Relaxed crystal structures

TmCu4Ag (F-43m), relaxed in r2SCAN:
{"group": "F-43m", "cell": {"a": 7.028}, "sites": [["Tm", "4a", 0, 0, 0], ["Cu", "16e", 0.6242, 0.6242, 0.6242], ["Ag", "4c", 0.25, 0.25, 0.25]]}

NdCuAg (C2/m), relaxed in r2SCAN:
{"group": "C2/m", "cell": {"a": 10.114, "b": 4.176, "c": 7.27, "beta": 124.88}, "sites": [["Nd", "4i", 0.057, 0, 0.2997], ["Cu", "4i", 0.3609, 0, 0.3279], ["Ag", "4i", 0.3196, 0, 0.9116]]}

NdCu4Ag (F-43m), relaxed in r2SCAN:
{"group": "F-43m", "cell": {"a": 7.184}, "sites": [["Nd", "4a", 0, 0, 0], ["Cu", "16e", 0.6231, 0.6231, 0.6231], ["Ag", "4c", 0.25, 0.25, 0.25]]}

Cu5Ag2 (I4/mmm), relaxed in r2SCAN:
{"group": "I4/mmm", "cell": {"a": 2.804, "c": 23.411}, "sites": [["Cu", "2a", 0, 0, 0], ["Cu", "4e", 0, 0, 0.1254], ["Cu", "4e", 0, 0, 0.4373], ["Ag", "4e", 0, 0, 0.2962]]}

Cu5Ag4 (I4/mmm), relaxed in r2SCAN:
{"group": "I4/mmm", "cell": {"a": 2.883, "c": 30.421}, "sites": [["Cu", "2a", 0, 0, 0], ["Cu", "4e", 0, 0, 0.0905], ["Cu", "4e", 0, 0, 0.4546], ["Ag", "4e", 0, 0, 0.2161], ["Ag", "4e", 0, 0, 0.352]]}

Cu23Ag17 (P1), relaxed in r2SCAN:
{"group": "P1", "cell": {"a": 5.553, "b": 9.114, "c": 11.096, "alpha": 91.63, "beta": 89.96, "gamma": 90.12}, "sites": [["Cu", "1a", 0, 0, 0], ["Cu", "1a", 0.0047, 0.3131, 0.7834], ["Cu", "1a", 0.0152, 0.8043, 0.8099], ["Cu", "1a", 0.2273, 0.3744, 0.5872], ["Cu", "1a", 0.232, 0.243, 0.9672], ["Cu", "1a", 0.2364, 0.6855, 0.4061], ["Cu", "1a", 0.2417, 0.5601, 0.8048], ["Cu", "1a", 0.2423, 0.0489, 0.8022], ["Cu", "1a", 0.4863, 0.8025, 0.8063], ["Cu", "1a", 0.4967, 0.4727, 0.9924], ["Cu", "1a", 0.5148, 0.9107, 0.4073], ["Cu", "1a", 0.5196, 0.7266, 0.2324], ["Cu", "1a", 0.7511, 0.9638, 0.2054], ["Cu", "1a", 0.7525, 0.4953, 0.185], ["Cu", "1a", 0.7545, 0.8522, 0.6063], ["Cu", "1a", 0.7615, 0.2505, 0.9679], ["Cu", "1a", 0.7647, 0.6826, 0.4173], ["Cu", "1a", 0.7699, 0.3724, 0.5874], ["Cu", "1a", 0.9755, 0.7298, 0.2293], ["Cu", "1a", 0.9832, 0.9176, 0.4072], ["Cu", "1a", 1.0028, 0.4745, 0.9891], ["Cu", "1a", 0.9999, 0.6101, 0.6001], ["Cu", "1a", 0.9973, 0.4466, 0.3977], ["Ag", "1a", 0.0003, 0.1201, 0.5965], ["Ag", "1a", 0.2384, 0.5003, 0.1925], ["Ag", "1a", 0.2412, 0.8598, 0.6059], ["Ag", "1a", 0.246, 0.9603, 0.2099], ["Ag", "1a", 0.2453, 0.1821, 0.3863], ["Ag", "1a", 0.2484, 0.7306, 0.0149], ["Ag", "1a", 0.4902, 0.3117, 0.7807], ["Ag", "1a", 0.4978, 0.0017, 0.0004], ["Ag", "1a", 0.4953, 0.6082, 0.6043], ["Ag", "1a", 0.4997, 0.2394, 0.1682], ["Ag", "1a", 0.502, 0.1151, 0.5911], ["Ag", "1a", 0.5096, 0.4419, 0.3909], ["Ag", "1a", 0.7504, 0.1737, 0.3817], ["Ag", "1a", 0.751, 0.7363, 0.019], ["Ag", "1a", 0.7568, 0.0429, 0.7975], ["Ag", "1a", 0.7602, 0.5635, 0.8048], ["Ag", "1a", 0.9939, 0.2305, 0.17]]}

Cu4AgSn (F-43m), relaxed in r2SCAN:
{"group": "F-43m", "cell": {"a": 6.981}, "sites": [["Sn", "4a", 0, 0, 0], ["Cu", "16e", 0.6247, 0.6247, 0.6247], ["Ag", "4c", 0.25, 0.25, 0.25]]}

ZrCu4Ag (F-43m), relaxed in PBEsol:
{"group": "F-43m", "cell": {"a": 6.892}, "sites": [["Zr", "4a", 0, 0, 0], ["Cu", "16e", 0.6245, 0.6245, 0.6245], ["Ag", "4c", 0.25, 0.25, 0.25]]}
